Relaxed structures: Fm-3m Cu(100) on C2/m Ca3V2O8(11-2)

9 cells of Cu(100) on 1 of Ca3V2O8(11-2), with [01-3] along [1-10]; the film is strained by +1.3% and −4.2% in the plane and +1.9% along its normal. The learned potential PET-MAD placed the film on the substrate, for up to three pairs of terminations. DFT then relaxed up to 6 Å on each side of the interface, with the rest of the substrate held and the rest of the film rigid, and the same atoms of each slab alone.

The interface (Ca21Cu63O56V14), relaxed in r2SCAN+rVV10:
154
Lattice="5.4898 0 0 2.6981 10.1354 0 0 0 46.08" pbc="T T F"
O 1.995 3.261 6.77
O 1.19 0.019 7.2
O 3.964 0.737 7.303
O 2.246 5.912 7.54
Ca 5.708 2.117 7.924
V 2.597 4.253 7.941
Ca 2.639 8.289 7.977
O 5.787 8.315 8.019
V 5.395 10.031 7.978
O 4.311 4.069 8.285
Ca 5.513 6.083 8.29
O 1.615 3.74 9.297
O 2.407 0.473 9.577
O 3.89 7.001 9.734
O 7.801 9.318 9.905
O 6.612 6.485 10.248
O 5.219 1.996 10.333
V 2.725 6.441 10.887
Ca 5.471 8.6 10.942
V 5.367 0.404 11.024
Ca 2.775 2.297 10.954
Ca 5.509 4.274 11.042
O 3.097 4.837 11.369
O 1.248 0.137 12.024
O 4.004 0.262 12.03
O 2.773 7.443 12.239
O 5.497 5.775 12.664
O 1.422 2.957 12.911
O 4.116 2.953 12.918
O 5.511 8.443 13.434
Ca 2.8 0.651 13.887
V 5.518 2.675 13.868
Ca 2.766 4.748 13.928
V 5.504 6.821 13.989
Ca 2.733 8.846 13.969
O 5.511 1.054 14.422
O 4.11 6.539 14.945
O 6.906 6.543 14.938
O 5.524 3.722 15.193
O 2.759 2.054 15.617
O 4.076 9.367 15.872
O 6.871 9.371 15.865
O 2.773 4.722 16.388
Ca 2.759 7.065 16.841
V 5.477 9.089 16.821
Ca 5.517 1.027 16.882
V 2.766 3.1 16.942
Ca 5.484 5.125 16.923
O 5.47 7.468 17.376
O 1.372 2.818 17.898
O 4.168 2.823 17.892
O 2.786 0.001 18.146
O 2.719 8.468 18.571
O 6.827 5.647 18.825
O 4.133 5.651 18.818
O 5.524 1.001 19.341
Ca 5.51 3.344 19.794
V 2.739 5.369 19.775
Ca 5.477 7.442 19.835
Ca 2.745 1.404 19.876
V 2.725 9.515 19.896
O 2.732 3.747 20.329
O 4.127 9.237 20.845
O 6.821 9.233 20.852
O 2.746 6.415 21.1
O 1.254 1.835 21.707
O 5.643 4.632 21.671
O 3.964 1.944 21.823
O 5.761 7.297 22.333
V 5.376 1.607 22.716
Ca 5.478 9.788 22.704
Ca 2.42 3.651 22.826
Ca 2.651 7.801 22.833
V 5.39 5.734 22.932
O 7.9 10.122 23.304
O 3.777 5.69 23.528
O 5.534 2.647 24.023
O 6.519 5.294 24.165
O 2.471 1.205 24.309
O 4.376 8.461 24.381
O 7.087 8.084 25.217
O 3.127 3.726 25.355
Ca 0.375 0.024 25.575
V 2.856 2.053 25.729
Ca 2.707 6.024 25.692
V 5.406 8.018 25.693
Ca 5.447 3.877 25.907
O 4.901 6.461 26.282
O 4.248 1.407 26.496
O 1.419 1.975 26.664
O 4.917 9.216 26.832
Cu 4.359 0.969 28.495
Cu 4.606 6.403 28.451
Cu 5.875 8.774 28.546
Cu 2.084 2.048 28.59
Cu 3.366 4.251 28.635
Cu 6.779 5.369 28.616
Cu 2.456 7.564 28.622
Cu 3.644 9.797 28.621
Cu 5.506 3.242 28.76
Cu 2.647 0.328 30.34
Cu 7.473 9.337 30.331
Cu 0.485 1.413 30.38
Cu 3.819 2.538 30.39
Cu 1.719 3.693 30.444
Cu 5.061 4.879 30.425
Cu 2.935 5.957 30.402
Cu 6.258 7.084 30.36
Cu 4.148 8.159 30.356
Cu 4.316 0.866 32.21
Cu 2.167 1.983 32.22
Cu 5.515 3.12 32.201
Cu 3.388 4.256 32.215
Cu 6.742 5.402 32.205
Cu 4.596 6.528 32.227
Cu 2.453 7.653 32.192
Cu 5.81 8.775 32.19
Cu 3.664 9.871 32.19
Cu 2.641 0.316 34.023
Cu 0.501 1.442 34.023
Cu 3.85 2.568 34.023
Cu 1.71 3.695 34.023
Cu 5.06 4.821 34.023
Cu 2.92 5.947 34.023
Cu 6.27 7.073 34.023
Cu 4.13 8.199 34.023
Cu 7.479 9.325 34.023
Cu 4.315 0.879 35.812
Cu 2.175 2.005 35.812
Cu 5.525 3.131 35.812
Cu 3.385 4.257 35.812
Cu 6.735 5.383 35.812
Cu 4.594 6.51 35.812
Cu 2.454 7.636 35.812
Cu 5.804 8.762 35.812
Cu 3.664 9.888 35.812
Cu 2.639 0.314 37.618
Cu 0.499 1.441 37.618
Cu 3.849 2.567 37.618
Cu 1.708 3.693 37.618
Cu 5.058 4.819 37.618
Cu 2.918 5.945 37.618
Cu 6.268 7.071 37.618
Cu 4.128 8.197 37.618
Cu 7.477 9.324 37.618
Cu 4.315 0.877 39.371
Cu 2.175 2.003 39.371
Cu 5.524 3.129 39.371
Cu 3.384 4.255 39.371
Cu 6.734 5.381 39.371
Cu 4.594 6.508 39.371
Cu 2.454 7.634 39.371
Cu 5.803 8.76 39.371
Cu 3.663 9.886 39.371

The strained slab of Fm-3m Cu(100) alone (Cu63), relaxed in r2SCAN+rVV10:
63
Lattice="5.4898 0 0 2.6981 10.1354 0 0 0 24" pbc="T T F"
Cu 4.339 0.862 6.607
Cu 2.201 1.992 6.607
Cu 5.549 3.115 6.607
Cu 3.409 4.243 6.607
Cu 6.759 5.369 6.607
Cu 4.618 6.493 6.607
Cu 2.48 7.622 6.606
Cu 5.827 8.745 6.607
Cu 3.689 9.875 6.606
Cu 2.665 0.301 8.369
Cu 0.525 1.427 8.369
Cu 3.874 2.553 8.37
Cu 1.734 3.68 8.37
Cu 5.084 4.805 8.369
Cu 2.944 5.932 8.37
Cu 6.293 7.057 8.369
Cu 4.154 8.184 8.369
Cu 7.503 9.31 8.369
Cu 4.34 0.864 10.189
Cu 2.2 1.99 10.189
Cu 5.549 3.116 10.189
Cu 3.409 4.243 10.189
Cu 6.759 5.369 10.189
Cu 4.619 6.495 10.189
Cu 2.479 7.621 10.189
Cu 5.828 8.747 10.189
Cu 3.688 9.873 10.189
Cu 2.666 0.301 12.002
Cu 0.525 1.427 12.002
Cu 3.875 2.554 12.002
Cu 1.735 3.68 12.002
Cu 5.085 4.806 12.002
Cu 2.945 5.932 12.002
Cu 6.294 7.058 12.002
Cu 4.154 8.184 12.002
Cu 7.504 9.311 12.002
Cu 4.34 0.864 13.79
Cu 2.2 1.99 13.79
Cu 5.55 3.116 13.79
Cu 3.409 4.242 13.79
Cu 6.759 5.369 13.79
Cu 4.619 6.495 13.79
Cu 2.479 7.621 13.79
Cu 5.829 8.747 13.79
Cu 3.688 9.873 13.79
Cu 2.664 0.3 15.596
Cu 0.524 1.426 15.596
Cu 3.873 2.552 15.596
Cu 1.733 3.678 15.596
Cu 5.083 4.804 15.596
Cu 2.943 5.93 15.596
Cu 6.292 7.057 15.596
Cu 4.152 8.183 15.596
Cu 7.502 9.309 15.596
Cu 4.34 0.862 17.35
Cu 2.199 1.988 17.35
Cu 5.549 3.114 17.35
Cu 3.409 4.24 17.35
Cu 6.759 5.367 17.35
Cu 4.619 6.493 17.35
Cu 2.478 7.619 17.35
Cu 5.828 8.745 17.35
Cu 3.688 9.871 17.35
